Relaxed structures from a DFT study of the B20 CoSi(001) / about 10 Å of melt-quenched TiN / B20 CoSi(001) junction

They can include metastable forms and reference structures, such as a clean host or a free molecule. Learned potentials proposed many of the starting structures, and made any amorphous part.

The stack (80 Co, 35 N, 80 Si and 35 Ti atoms, net moment 1.2 μB), relaxed in r2SCAN under constraints:
230
Lattice="8.7648 0 0 0 8.7648 0 0 0 45" pbc="T T F"
Si 0.047 0.868 6.547
Si 4.429 0.868 6.547
Co 0.915 3.106 6.5
Co 5.297 3.106 6.5
Si 0.047 5.25 6.547
Si 4.429 5.25 6.547
Co 0.915 7.488 6.5
Co 5.297 7.488 6.5
Co 2.191 0.915 7.415
Co 6.574 0.915 7.415
Si 3.059 3.059 7.368
Si 7.441 3.059 7.368
Co 2.191 5.297 7.415
Co 6.574 5.297 7.415
Si 3.059 7.441 7.368
Si 7.441 7.441 7.368
Co 0 0 8.691
Co 4.382 0 8.691
Si 0.868 2.238 8.738
Si 5.25 2.238 8.738
Co 0 4.382 8.691
Co 4.382 4.382 8.691
Si 0.868 6.621 8.738
Si 5.25 6.621 8.738
Si 2.238 0.047 9.559
Si 6.621 0.047 9.559
Co 3.106 2.191 9.606
Co 7.488 2.191 9.606
Si 2.238 4.429 9.559
Si 6.621 4.429 9.559
Co 3.106 6.574 9.606
Co 7.488 6.574 9.606
Si 0.053 0.871 10.938
Si 4.428 0.867 10.943
Co 0.915 3.114 10.893
Co 5.293 3.109 10.889
Si 4.43 5.256 10.945
Co 0.919 7.482 10.899
Co 5.292 7.487 10.893
Si 0.051 5.256 10.956
Si 7.439 3.076 11.749
Co 2.191 0.924 11.806
Co 6.574 0.91 11.792
Si 3.057 3.062 11.76
Co 2.199 5.303 11.827
Co 6.572 5.313 11.8
Si 3.058 7.441 11.768
Si 7.432 7.438 11.758
Co 4.369 0.002 13.086
Si 5.236 2.228 13.116
Si 0.896 2.274 13.137
Co 4.347 4.385 13.087
Co 8.757 4.394 13.105
Co 8.754 8.741 13.062
Si 0.866 6.601 13.171
Si 5.25 6.625 13.153
Si 2.252 0.047 13.942
Co 7.479 2.212 13.93
Si 6.618 4.474 13.941
Si 6.603 0.06 13.96
Co 3.123 2.216 14.025
Si 2.217 4.452 14.012
Co 3.11 6.565 14.032
Co 7.5 6.578 14.053
Si 0.078 0.882 15.168
Co 5.295 3.146 15.191
Co 0.924 3.114 15.334
Co 0.9 7.509 15.289
Co 5.294 7.499 15.284
Si 4.442 5.234 15.405
Si 4.434 0.883 15.503
Si 0.04 5.317 15.579
Si 7.432 3.12 16.003
Co 2.253 0.932 16.093
Co 6.59 0.992 16.151
Co 2.195 5.328 16.217
Co 6.6 5.29 16.249
Si 3.097 7.557 16.165
Si 7.392 7.596 16.191
Si 3.058 3.145 16.254
N 7.35 2.112 17.586
N 3.162 6.42 17.601
Ti 0.373 1.004 17.651
N 3.803 3.259 17.858
Ti 0.018 3.827 18.03
Ti 5.394 6.63 18.062
Ti 8.651 6.769 18.218
Ti 5.849 3.403 18.319
Ti 3.719 1.446 18.545
Ti 6.518 0.421 18.75
Ti 3.025 4.777 18.737
N 4.714 8.384 18.749
N 0.886 8.268 18.836
N 0.986 2.402 18.985
Ti 2.805 7.82 18.996
N 0.807 5.274 19.166
N 4.991 5.163 19.39
N 7.055 7.151 19.372
N 5.301 1.936 19.591
N 7.439 3.717 19.729
N 2.887 0.794 20.321
Ti 0.877 0.907 20.332
N 7.665 0.956 20.332
Ti 6.72 5.403 20.336
Ti 0.57 3.679 20.556
N 2.574 4.342 20.805
Ti 1.342 6.26 20.832
N 3.182 7.122 20.832
Ti 4.643 8.743 20.944
Ti 6.569 2.377 21.016
Ti 7.471 8.05 21.237
Ti 3.117 2.473 21.312
Ti 4.117 5.475 21.284
N 0.61 7.991 21.682
N 1.35 2.179 22.13
N 5.996 4.74 22.073
N 0.192 5.173 22.063
N 4.749 1.918 22.155
Ti 2.491 8.472 22.304
Ti 1.983 4.451 22.956
N 4.389 8.152 22.982
N 7.16 2.405 23.25
Ti 7.624 4.435 23.206
Ti 5.906 0.737 23.334
Ti 5.018 3.494 23.326
N 3.791 5.138 23.347
Ti 5.552 6.475 23.282
Ti 0.169 1.149 23.406
N 7.417 8.288 23.381
Ti 0.251 6.944 23.511
N 1.788 8.488 24.113
N 7.335 5.991 24.376
N 1.345 5.317 24.66
Ti 3.854 8.13 24.933
N 5.378 0.666 25.222
N 0.36 1.726 25.191
N 5.471 3.408 25.225
Ti 3.24 5.335 25.298
N 4.997 6.582 25.318
Ti 7.195 2.385 25.416
Ti 6.704 7.743 25.405
N 3.048 3.512 25.924
Ti 6.248 5.021 25.879
Ti 1.294 0.101 26.021
N 8.038 4.07 25.99
N 8.472 7.837 26.092
Ti 1.128 3.192 26.165
Ti 4.404 2.11 26.282
Ti 0.151 5.94 26.252
N 2.53 7.161 26.373
Co 3.249 3.976 27.81
Co 3.252 8.314 27.844
Si 6.81 1.669 27.905
Co 7.712 3.894 27.874
Si 2.443 6.144 27.903
Co 7.797 8.296 27.878
Si 2.373 1.654 27.98
Si 6.854 6.19 28.03
Si 5.496 8.28 28.502
Si 5.476 3.878 28.582
Si 1.092 3.888 28.734
Co 0.223 1.728 28.824
Co 4.583 1.748 28.766
Co 0.29 6.119 28.845
Co 4.638 6.111 28.789
Si 1.112 8.265 28.809
Co 6.802 0.774 30.043
Co 2.463 0.805 30.108
Si 7.662 3.019 30.096
Si 3.311 3.051 30.109
Co 2.458 5.175 30.066
Co 6.82 5.159 30.057
Si 3.318 7.426 30.095
Si 7.701 7.433 30.122
Si 0.29 0.847 30.941
Si 4.687 0.827 30.92
Si 4.68 5.21 30.915
Co 1.172 2.988 30.983
Co 5.543 2.983 30.974
Si 0.311 5.215 30.956
Co 1.183 7.368 31.012
Co 5.564 7.351 30.96
Si 2.495 1.667 32.315
Si 6.864 1.662 32.302
Co 3.355 3.9 32.271
Co 7.733 3.896 32.255
Si 2.503 6.044 32.312
Si 6.87 6.042 32.309
Co 3.365 8.28 32.267
Co 7.73 8.285 32.267
Si 5.499 3.85 33.116
Si 1.114 3.851 33.125
Si 1.115 8.237 33.131
Si 5.5 8.231 33.116
Co 0.249 1.707 33.173
Co 4.638 1.703 33.176
Co 0.251 6.087 33.178
Co 4.64 6.088 33.172
Co 2.441 0.79 34.462
Co 6.823 0.79 34.462
Si 3.308 3.028 34.509
Si 7.691 3.028 34.509
Co 2.441 5.172 34.462
Co 6.823 5.172 34.462
Si 3.308 7.411 34.509
Si 7.691 7.411 34.509
Si 0.297 0.837 35.33
Si 4.679 0.837 35.33
Si 0.297 5.219 35.33
Si 4.679 5.219 35.33
Co 1.164 2.981 35.377
Co 5.547 2.981 35.377
Co 1.164 7.363 35.377
Co 5.547 7.363 35.377
Si 2.488 1.657 36.701
Si 6.87 1.657 36.701
Co 3.355 3.896 36.653
Co 7.738 3.896 36.653
Si 2.488 6.04 36.701
Si 6.87 6.04 36.701
Co 3.355 8.278 36.653
Co 7.738 8.278 36.653
Si 1.117 3.849 37.521
Si 5.499 3.849 37.521
Si 1.117 8.231 37.521
Si 5.499 8.231 37.521
Co 0.25 1.705 37.568
Co 4.632 1.705 37.568
Co 0.25 6.087 37.568
Co 4.632 6.087 37.568

The stack (80 Co, 35 N, 80 Si and 35 Ti atoms, net moment 7.5 μB), relaxed in r2SCAN under constraints:
230
Lattice="8.7648 0 0 0 8.7648 0 0 0 45" pbc="T T F"
Si 0.047 0.868 6.547
Si 4.429 0.868 6.547
Co 0.915 3.106 6.5
Co 5.297 3.106 6.5
Si 0.047 5.25 6.547
Si 4.429 5.25 6.547
Co 0.915 7.488 6.5
Co 5.297 7.488 6.5
Co 2.191 0.915 7.415
Co 6.574 0.915 7.415
Si 3.059 3.059 7.368
Si 7.441 3.059 7.368
Co 2.191 5.297 7.415
Co 6.574 5.297 7.415
Si 3.059 7.441 7.368
Si 7.441 7.441 7.368
Co 0 0 8.691
Co 4.382 0 8.691
Si 0.868 2.238 8.738
Si 5.25 2.238 8.738
Co 0 4.382 8.691
Co 4.382 4.382 8.691
Si 0.868 6.621 8.738
Si 5.25 6.621 8.738
Si 2.238 0.047 9.559
Si 6.621 0.047 9.559
Co 3.106 2.191 9.606
Co 7.488 2.191 9.606
Si 2.238 4.429 9.559
Si 6.621 4.429 9.559
Co 3.106 6.574 9.606
Co 7.488 6.574 9.606
Si 0.047 0.867 10.942
Si 4.431 0.871 10.942
Co 0.913 3.112 10.891
Co 5.292 3.108 10.896
Si 0.052 5.256 10.947
Co 0.913 7.484 10.9
Co 5.295 7.488 10.896
Si 4.435 5.252 10.951
Co 2.19 0.917 11.791
Co 6.574 0.921 11.795
Si 3.059 3.063 11.757
Si 7.434 3.067 11.757
Co 2.204 5.305 11.819
Co 6.575 5.294 11.81
Si 3.057 7.442 11.761
Si 7.439 7.439 11.769
Co 4.351 0.008 13.072
Co 8.753 0.008 13.085
Si 0.862 2.233 13.114
Si 5.254 2.236 13.135
Co 4.374 4.379 13.109
Co 8.754 4.381 13.082
Si 5.254 6.615 13.134
Si 0.86 6.621 13.153
Si 2.198 0.069 13.947
Si 6.615 0.086 13.946
Co 3.103 2.191 13.991
Co 7.498 2.199 13.989
Si 2.242 4.442 13.968
Si 6.634 4.45 14.007
Co 3.114 6.552 14.044
Co 7.48 6.591 14.023
Co 0.914 3.105 15.205
Co 5.294 7.545 15.207
Co 5.311 3.102 15.252
Si 0.041 5.206 15.309
Co 0.898 7.491 15.286
Si 0.045 0.912 15.43
Si 4.434 0.878 15.369
Si 4.506 5.254 15.452
Si 3.091 3.17 16.114
Si 3.094 7.597 16.052
Si 7.451 7.633 16.111
Co 2.219 0.988 16.209
Co 6.584 0.971 16.181
Si 7.476 3.09 16.183
Co 6.659 5.237 16.343
Co 2.212 5.303 16.266
N 7.14 6.718 17.602
N 3.38 6.828 17.607
Ti 0.272 5.964 17.799
Ti 4.359 1.764 17.87
Ti 5.278 7.428 17.863
N 2.112 1.245 18.103
N 1.85 4.796 18.203
Ti 8.686 0.72 18.281
Ti 3.823 4.808 18.361
Ti 2.599 8.261 18.731
N 0.621 7.613 18.9
N 4.601 0.155 19.001
N 8.695 2.542 19.015
Ti 7.206 3.748 18.976
Ti 1.808 2.891 19.091
N 5.112 3.087 19.054
N 5.264 5.983 19.452
N 8.41 5.296 19.589
Ti 7.481 7.13 19.618
N 7.419 0.444 20.034
Ti 1.595 5.825 20.205
N 2.993 4.317 20.336
Ti 5.565 1.511 20.385
N 2.668 7.484 20.562
Ti 5.03 4.308 20.758
N 1.81 1.926 20.88
N 6.956 3.353 20.919
Ti 4.56 7.144 20.866
Ti 8.503 1.89 21.016
Ti 7.953 5.092 21.496
N 6.979 6.709 21.535
N 4.986 0.036 21.756
Ti 2.073 0.155 21.778
Ti 2.83 3.139 21.964
Ti 7.004 8.557 21.959
N 4.729 2.699 22.052
N 0.196 0.17 22.262
N 0.956 5.576 22.285
N 4.5 5.839 22.385
N 8.576 2.642 22.949
Ti 6.588 3.107 22.876
Ti 4.744 1.104 23.254
Ti 0.325 7.308 23.314
N 2.295 7.767 23.277
Ti 2.933 5.919 23.516
Ti 6.104 6.328 23.474
N 7.248 4.825 23.565
N 2.527 3.927 23.739
Ti 0.552 4.207 23.749
N 7.093 8.068 23.907
Ti 8.279 1.131 24.203
Ti 2.339 8.679 24.955
N 4.223 0.711 25.198
Ti 3.192 2.65 25.158
N 0.467 7.913 25.337
N 1.416 1.679 25.384
N 5.18 3.427 25.396
N 3.08 6.54 25.421
N 5.743 6.251 25.515
Ti 6.969 4.313 25.599
N 0.265 4.899 25.584
Ti 7.279 7.473 25.84
Ti 5.845 1.725 26.125
N 7.744 2.386 26.091
Ti 4.518 7.773 26.315
Ti 4.365 5.022 26.38
Ti 1.32 6.332 26.368
Ti 0.812 3.293 26.532
Ti 0.19 0.675 26.73
N 2.736 3.826 26.687
Si 2.459 0.144 28.096
Si 6.739 0.09 28.079
Co 3.273 2.487 28.116
Co 7.626 2.491 28.08
Si 6.808 4.745 28.177
Co 7.816 6.859 28.23
Si 2.456 4.678 28.295
Co 3.341 6.772 28.328
Si 5.432 2.394 28.85
Si 5.534 6.77 28.871
Co 4.59 0.234 28.981
Si 1.071 2.318 28.977
Si 1.127 6.783 29.008
Co 0.256 4.589 29.064
Co 4.632 4.661 29.13
Co 0.172 0.241 29.16
Si 3.282 1.545 30.323
Co 6.782 3.691 30.281
Co 6.786 8.063 30.349
Si 7.609 1.559 30.365
Co 2.408 3.674 30.356
Si 7.691 5.93 30.384
Co 2.414 8.099 30.369
Si 3.302 5.938 30.458
Co 5.506 1.494 31.23
Si 0.259 3.723 31.201
Si 4.664 3.71 31.207
Si 0.269 8.098 31.242
Si 4.644 8.124 31.17
Co 1.154 1.491 31.253
Co 1.151 5.856 31.273
Co 5.563 5.867 31.263
Co 3.316 2.405 32.522
Co 7.7 2.412 32.527
Co 7.697 6.789 32.545
Si 2.463 0.176 32.591
Si 6.831 0.177 32.579
Si 2.46 4.547 32.599
Si 6.844 4.545 32.59
Co 3.336 6.802 32.556
Si 1.08 2.361 33.399
Si 5.467 2.357 33.39
Si 1.084 6.739 33.408
Si 5.467 6.746 33.406
Co 0.213 0.214 33.454
Co 4.605 0.222 33.452
Co 0.218 4.593 33.457
Co 4.605 4.59 33.451
Co 2.409 3.68 34.742
Co 6.791 3.68 34.742
Co 2.409 8.062 34.742
Co 6.791 8.062 34.742
Si 3.276 1.536 34.789
Si 7.659 1.536 34.789
Si 3.276 5.918 34.789
Si 7.659 5.918 34.789
Si 0.265 3.727 35.61
Si 4.647 3.727 35.61
Si 0.265 8.109 35.61
Si 4.647 8.109 35.61
Co 1.132 1.489 35.657
Co 5.515 1.489 35.657
Co 1.132 5.871 35.657
Co 5.515 5.871 35.657
Co 3.323 2.403 36.933
Co 7.706 2.403 36.933
Co 3.323 6.786 36.933
Co 7.706 6.786 36.933
Si 2.456 0.165 36.98
Si 6.838 0.165 36.98
Si 2.456 4.547 36.98
Si 6.838 4.547 36.98
Co 0.218 0.212 37.848
Co 4.6 0.212 37.848
Si 1.085 2.356 37.801
Si 5.468 2.356 37.801
Co 0.218 4.594 37.848
Co 4.6 4.594 37.848
Si 1.085 6.739 37.801
Si 5.468 6.739 37.801

One of the parted halves (40 Co, 35 N, 40 Si and 35 Ti atoms), relaxed in r2SCAN with the first 32 atoms held:
150
Lattice="8.7648 0 0 0 8.7648 0 0 0 45" pbc="T T F"
Si 0.047 0.868 6.547
Si 4.429 0.868 6.547
Co 0.915 3.106 6.5
Co 5.297 3.106 6.5
Si 0.047 5.25 6.547
Si 4.429 5.25 6.547
Co 0.915 7.488 6.5
Co 5.297 7.488 6.5
Co 2.191 0.915 7.415
Co 6.574 0.915 7.415
Si 3.059 3.059 7.368
Si 7.441 3.059 7.368
Co 2.191 5.297 7.415
Co 6.574 5.297 7.415
Si 3.059 7.441 7.368
Si 7.441 7.441 7.368
Co 0 0 8.691
Co 4.382 0 8.691
Si 0.868 2.238 8.738
Si 5.25 2.238 8.738
Co 0 4.382 8.691
Co 4.382 4.382 8.691
Si 0.868 6.621 8.738
Si 5.25 6.621 8.738
Si 2.238 0.047 9.559
Si 6.621 0.047 9.559
Co 3.106 2.191 9.606
Co 7.488 2.191 9.606
Si 2.238 4.429 9.559
Si 6.621 4.429 9.559
Co 3.106 6.574 9.606
Co 7.488 6.574 9.606
Si 0.045 0.859 10.93
Si 4.431 0.865 10.926
Co 0.911 3.104 10.883
Co 5.295 3.108 10.893
Si 0.048 5.249 10.932
Si 4.431 5.248 10.942
Co 0.912 7.48 10.893
Co 5.296 7.478 10.896
Si 3.059 3.065 11.739
Si 7.438 3.065 11.749
Co 2.186 0.896 11.784
Co 6.574 0.916 11.78
Co 2.193 5.297 11.796
Co 6.576 5.302 11.805
Si 3.054 7.427 11.755
Si 7.441 7.441 11.759
Co 4.37 8.752 13.05
Co 8.763 0.001 13.08
Si 0.851 2.217 13.098
Si 5.276 2.254 13.133
Co 4.375 4.392 13.103
Co 8.759 4.382 13.074
Si 0.87 6.62 13.142
Si 5.245 6.609 13.15
Si 2.235 0.016 13.947
Si 6.623 0.066 13.917
Co 3.095 2.162 13.905
Si 2.23 4.425 13.942
Co 7.496 2.219 13.979
Si 6.631 4.461 13.977
Co 7.505 6.597 14.014
Co 3.085 6.538 14.051
Si 4.449 0.88 15.244
Co 0.919 3.078 15.192
Co 5.354 3.149 15.28
Si 0.054 5.214 15.315
Co 0.93 7.515 15.325
Co 5.277 7.536 15.255
Si 0.039 0.911 15.442
Si 4.452 5.3 15.443
Si 3.098 3.03 15.958
Co 6.57 0.983 16.054
Si 7.47 7.618 16.106
Co 2.274 0.93 16.154
Co 6.608 5.31 16.212
Si 3.106 7.39 16.246
Si 7.52 3.119 16.289
Co 2.141 5.214 16.291
N 7.169 6.554 17.584
Ti 4.543 1.302 17.79
Ti 4.201 4.23 17.813
Ti 5.246 7.01 17.83
Ti 1.099 8.351 17.796
N 8.247 3.227 17.976
N 2.552 0.932 18.116
N 2.022 4.536 18.118
Ti 8.68 5.231 18.064
Ti 1.424 2.64 18.15
N 5.319 2.908 18.601
Ti 7.085 1.787 18.731
N 8.618 0.584 18.917
N 5.728 8.723 18.908
Ti 2.529 6.106 19.09
N 0.734 6.91 19.065
N 4.601 5.692 19.155
Ti 7.55 7.722 19.212
Ti 6.152 4.213 19.91
Ti 2.705 0.708 20.094
N 7.848 5.213 20.056
N 1.557 2.354 20.291
N 7.282 2.506 20.631
N 3.256 7.753 20.847
Ti 0.214 3.717 20.888
Ti 8.736 1.012 20.97
N 4.215 1.543 20.999
N 2.096 5.094 20.97
Ti 0.327 6.425 20.958
Ti 5.207 8.579 20.99
N 7.611 7.979 21.144
Ti 4.021 5.894 21.209
Ti 3.215 3.163 21.36
N 5.081 4.166 21.535
Ti 5.9 2.29 22.018
Ti 2.163 7.82 22.665
N 0.899 0.82 22.762
N 0.176 3.913 22.75
N 5.572 0.32 22.899
Ti 1.916 5.002 22.963
Ti 7.698 8.11 23.092
N 3.567 6.147 23.194
N 0.623 6.654 23.231
N 3.107 3.321 23.409
Ti 4.813 4.493 23.547
Ti 8.457 2.237 23.709
Ti 2.373 1.472 23.947
N 6.415 3.103 23.92
Ti 8.042 5.217 23.916
N 6.586 6.57 23.863
Ti 4.831 7.442 23.96
N 2.744 8.342 24.505
Ti 5.809 1.242 24.578
N 7.574 0.523 24.797
N 1.194 2.336 25.272
Ti 3.115 3.447 25.451
Ti 1.397 6.885 25.458
N 4.746 4.635 25.631
N 4.18 1.83 25.711
Ti 7.138 7.134 25.821
Ti 6.494 3.674 25.876
N 7.633 5.229 25.937
Ti 3.73 0.025 26.08
N 5.175 7.536 26.149
Ti 8.685 1.067 26.247
Ti 0.425 3.996 26.218
N 2.125 5.107 26.339
N 0.135 7.83 26.496
Ti 3.918 5.927 26.617
N 7.795 2.606 26.912

One of the parted halves (40 Co, 35 N, 40 Si and 35 Ti atoms, net moment 1.7 μB), relaxed in r2SCAN with the first 32 atoms held:
150
Lattice="8.7648 0 0 0 8.7648 0 0 0 45" pbc="T T F"
Si 0.047 0.868 6.547
Si 4.429 0.868 6.547
Co 0.915 3.106 6.5
Co 5.297 3.106 6.5
Si 0.047 5.25 6.547
Si 4.429 5.25 6.547
Co 0.915 7.488 6.5
Co 5.297 7.488 6.5
Co 2.191 0.915 7.415
Co 6.574 0.915 7.415
Si 3.059 3.059 7.368
Si 7.441 3.059 7.368
Co 2.191 5.297 7.415
Co 6.574 5.297 7.415
Si 3.059 7.441 7.368
Si 7.441 7.441 7.368
Co 0 0 8.691
Co 4.382 0 8.691
Si 0.868 2.238 8.738
Si 5.25 2.238 8.738
Co 0 4.382 8.691
Co 4.382 4.382 8.691
Si 0.868 6.621 8.738
Si 5.25 6.621 8.738
Si 2.238 0.047 9.559
Si 6.621 0.047 9.559
Co 3.106 2.191 9.606
Co 7.488 2.191 9.606
Si 2.238 4.429 9.559
Si 6.621 4.429 9.559
Co 3.106 6.574 9.606
Co 7.488 6.574 9.606
Si 0.045 0.866 10.945
Si 4.432 0.873 10.942
Co 0.91 3.111 10.886
Co 5.293 3.115 10.896
Si 0.05 5.258 10.947
Co 0.912 7.487 10.895
Co 5.295 7.485 10.898
Si 4.432 5.255 10.956
Si 3.058 3.07 11.75
Co 2.187 0.901 11.794
Co 6.574 0.926 11.792
Si 7.439 3.073 11.756
Co 2.192 5.304 11.808
Co 6.578 5.312 11.815
Si 3.054 7.435 11.765
Si 7.44 7.449 11.763
Si 0.855 2.22 13.104
Si 5.275 2.26 13.144
Co 4.374 4.397 13.113
Co 8.758 4.387 13.088
Co 4.373 8.756 13.065
Co 8.759 8.76 13.092
Si 0.876 6.627 13.158
Si 5.242 6.613 13.158
Si 6.623 0.082 13.932
Co 3.098 2.169 13.921
Si 2.239 0.025 13.963
Co 7.505 2.23 13.988
Si 2.235 4.433 13.955
Si 6.627 4.464 13.979
Co 7.505 6.604 14.044
Co 3.086 6.549 14.066
Co 0.917 3.084 15.196
Si 4.451 0.882 15.266
Co 5.355 3.161 15.291
Si 0.058 5.221 15.33
Co 0.933 7.526 15.339
Co 5.296 7.534 15.259
Si 0.042 0.92 15.455
Si 4.443 5.307 15.461
Si 3.101 3.041 15.977
Co 6.573 0.996 16.067
Si 7.476 7.64 16.134
Co 2.278 0.944 16.166
Co 6.61 5.34 16.203
Si 7.525 3.127 16.302
Co 2.134 5.219 16.298
Si 3.105 7.399 16.273
N 7.165 6.572 17.605
Ti 4.538 1.336 17.813
Ti 4.184 4.256 17.838
Ti 1.084 8.385 17.812
Ti 5.244 7.035 17.851
N 8.239 3.256 17.989
N 2.548 0.953 18.132
N 2.013 4.561 18.145
Ti 8.679 5.258 18.086
Ti 1.418 2.665 18.162
N 5.32 2.944 18.619
Ti 7.075 1.816 18.755
N 8.619 0.619 18.944
N 5.722 8.758 18.924
Ti 2.524 6.138 19.098
N 0.729 6.94 19.081
N 4.598 5.722 19.176
Ti 7.544 7.755 19.227
Ti 6.148 4.242 19.935
Ti 2.698 0.747 20.11
N 7.847 5.236 20.075
N 1.553 2.38 20.305
N 7.276 2.532 20.66
Ti 0.222 3.745 20.899
N 3.242 7.79 20.869
Ti 8.718 1.035 20.986
N 4.214 1.583 21.001
N 2.096 5.116 20.986
Ti 0.324 6.451 20.973
Ti 5.195 8.621 21.009
Ti 4.005 5.931 21.221
N 7.602 8.002 21.155
Ti 3.213 3.201 21.378
N 5.076 4.205 21.563
Ti 5.889 2.324 22.054
Ti 2.14 7.857 22.688
N 0.916 0.833 22.77
N 0.2 3.909 22.758
N 5.537 0.383 22.933
Ti 1.915 5.033 22.989
Ti 7.719 8.118 23.105
N 3.571 6.176 23.212
N 0.6 6.67 23.226
N 3.111 3.357 23.414
Ti 4.834 4.56 23.574
Ti 8.477 2.238 23.715
N 6.546 6.558 23.828
N 6.445 3.132 23.938
Ti 8.014 5.211 23.887
Ti 4.835 7.482 23.927
Ti 2.419 1.483 23.982
Ti 5.811 1.279 24.623
N 2.692 8.314 24.562
N 7.58 0.53 24.804
N 1.193 2.337 25.272
Ti 3.117 3.486 25.445
Ti 1.301 6.88 25.441
N 4.09 1.784 25.628
N 4.767 4.596 25.682
Ti 7.126 7.205 25.781
Ti 6.547 3.753 25.889
N 7.707 5.295 25.907
N 5.152 7.665 26.025
Ti 3.63 0.041 26.143
Ti 0.447 4.004 26.203
Ti 8.675 1.086 26.266
N 2.123 5.146 26.27
N 0.112 7.866 26.527
Ti 3.919 5.98 26.564
N 7.79 2.637 26.917

One of the parted halves (40 Co and 40 Si atoms), relaxed in r2SCAN with the first 32 atoms held:
80
Lattice="8.7648 0 0 0 8.7648 0 0 0 45" pbc="T T F"
Co 1.976 2.11 34.702
Co 6.359 2.11 34.702
Si 1.109 4.254 34.749
Si 5.491 4.254 34.749
Co 1.976 6.492 34.702
Co 6.359 6.492 34.702
Si 1.109 8.637 34.749
Si 5.491 8.637 34.749
Si 4.12 2.063 35.569
Si 8.503 2.063 35.569
Co 3.253 4.301 35.616
Co 7.635 4.301 35.616
Si 4.12 6.445 35.569
Si 8.503 6.445 35.569
Co 3.253 8.684 35.616
Co 7.635 8.684 35.616
Si 1.929 1.243 36.94
Si 6.311 1.243 36.94
Co 1.062 3.387 36.893
Co 5.444 3.387 36.893
Si 1.929 5.625 36.94
Si 6.311 5.625 36.94
Co 1.062 7.769 36.893
Co 5.444 7.769 36.893
Co 4.167 1.195 37.807
Co 8.55 1.195 37.807
Si 3.3 3.434 37.76
Si 7.682 3.434 37.76
Co 4.167 5.578 37.807
Co 8.55 5.578 37.807
Si 3.3 7.816 37.76
Si 7.682 7.816 37.76
Si 1.897 1.152 28.229
Si 6.279 1.152 28.229
Si 1.896 5.534 28.228
Si 6.279 5.534 28.229
Co 1.09 3.352 28.27
Co 5.472 3.352 28.271
Co 1.09 7.735 28.27
Co 5.473 7.734 28.271
Si 3.285 3.412 28.844
Si 7.667 3.413 28.844
Si 3.285 7.795 28.844
Si 7.667 7.795 28.844
Co 4.124 1.184 29.062
Co 8.507 1.184 29.062
Co 4.125 5.567 29.062
Co 8.507 5.567 29.062
Co 1.982 2.095 30.349
Co 6.365 2.095 30.349
Co 1.983 6.477 30.349
Co 6.365 6.477 30.349
Si 1.104 4.248 30.36
Si 5.486 4.248 30.36
Si 1.104 8.63 30.36
Si 5.486 8.63 30.36
Si 4.12 2.072 31.17
Si 8.502 2.073 31.171
Co 3.239 4.304 31.229
Co 7.622 4.304 31.229
Si 4.12 6.455 31.17
Si 8.503 6.455 31.171
Co 3.24 8.687 31.229
Co 7.622 8.687 31.229
Co 1.06 3.391 32.518
Co 5.443 3.391 32.518
Co 1.061 7.773 32.518
Co 5.443 7.773 32.518
Si 1.926 1.243 32.559
Si 6.308 1.243 32.559
Si 1.926 5.625 32.559
Si 6.308 5.625 32.559
Co 4.165 1.201 33.419
Co 8.547 1.201 33.419
Si 3.299 3.438 33.372
Si 7.681 3.438 33.372
Co 4.165 5.583 33.419
Co 8.548 5.583 33.419
Si 3.299 7.821 33.372
Si 7.682 7.821 33.372

One of the parted halves (40 Co and 40 Si atoms), relaxed in r2SCAN with the first 32 atoms held:
80
Lattice="8.7648 0 0 0 8.7648 0 0 0 45" pbc="T T F"
Co 1.976 2.11 34.702
Co 6.359 2.11 34.702
Si 1.109 4.254 34.749
Si 5.491 4.254 34.749
Co 1.976 6.492 34.702
Co 6.359 6.492 34.702
Si 1.109 8.637 34.749
Si 5.491 8.637 34.749
Si 4.12 2.063 35.569
Si 8.503 2.063 35.569
Co 3.253 4.301 35.616
Co 7.635 4.301 35.616
Si 4.12 6.445 35.569
Si 8.503 6.445 35.569
Co 3.253 8.684 35.616
Co 7.635 8.684 35.616
Si 1.929 1.243 36.94
Si 6.311 1.243 36.94
Co 1.062 3.387 36.893
Co 5.444 3.387 36.893
Si 1.929 5.625 36.94
Si 6.311 5.625 36.94
Co 1.062 7.769 36.893
Co 5.444 7.769 36.893
Co 4.167 1.195 37.807
Co 8.55 1.195 37.807
Si 3.3 3.434 37.76
Si 7.682 3.434 37.76
Co 4.167 5.578 37.807
Co 8.55 5.578 37.807
Si 3.3 7.816 37.76
Si 7.682 7.816 37.76
Si 1.896 1.165 28.164
Si 6.279 1.165 28.164
Co 1.078 3.337 28.211
Co 5.46 3.337 28.211
Si 1.896 5.547 28.164
Si 6.279 5.547 28.164
Co 1.078 7.719 28.211
Co 5.46 7.72 28.21
Si 3.266 3.398 28.785
Si 7.648 3.398 28.784
Si 3.266 7.78 28.784
Si 7.648 7.78 28.785
Co 4.138 1.162 29.05
Co 8.52 1.162 29.05
Co 4.138 5.544 29.05
Co 8.52 5.544 29.05
Co 1.996 2.094 30.327
Co 6.378 2.093 30.327
Si 1.115 4.247 30.335
Si 5.497 4.247 30.335
Co 1.996 6.476 30.327
Co 6.378 6.476 30.327
Si 1.115 8.63 30.336
Si 5.498 8.63 30.336
Si 4.131 2.07 31.15
Si 8.514 2.07 31.15
Co 3.241 4.312 31.218
Co 7.623 4.312 31.218
Si 4.131 6.452 31.15
Si 8.514 6.452 31.15
Co 3.241 8.694 31.218
Co 7.624 8.694 31.218
Co 1.062 3.384 32.499
Co 5.444 3.384 32.5
Co 1.061 7.767 32.5
Co 5.444 7.767 32.5
Si 1.928 1.239 32.55
Si 6.31 1.239 32.55
Si 1.928 5.622 32.55
Si 6.31 5.622 32.55
Co 4.17 1.192 33.415
Co 8.552 1.192 33.415
Si 3.301 3.431 33.359
Si 7.684 3.431 33.359
Co 4.17 5.575 33.415
Co 8.552 5.575 33.415
Si 3.301 7.813 33.359
Si 7.684 7.813 33.359
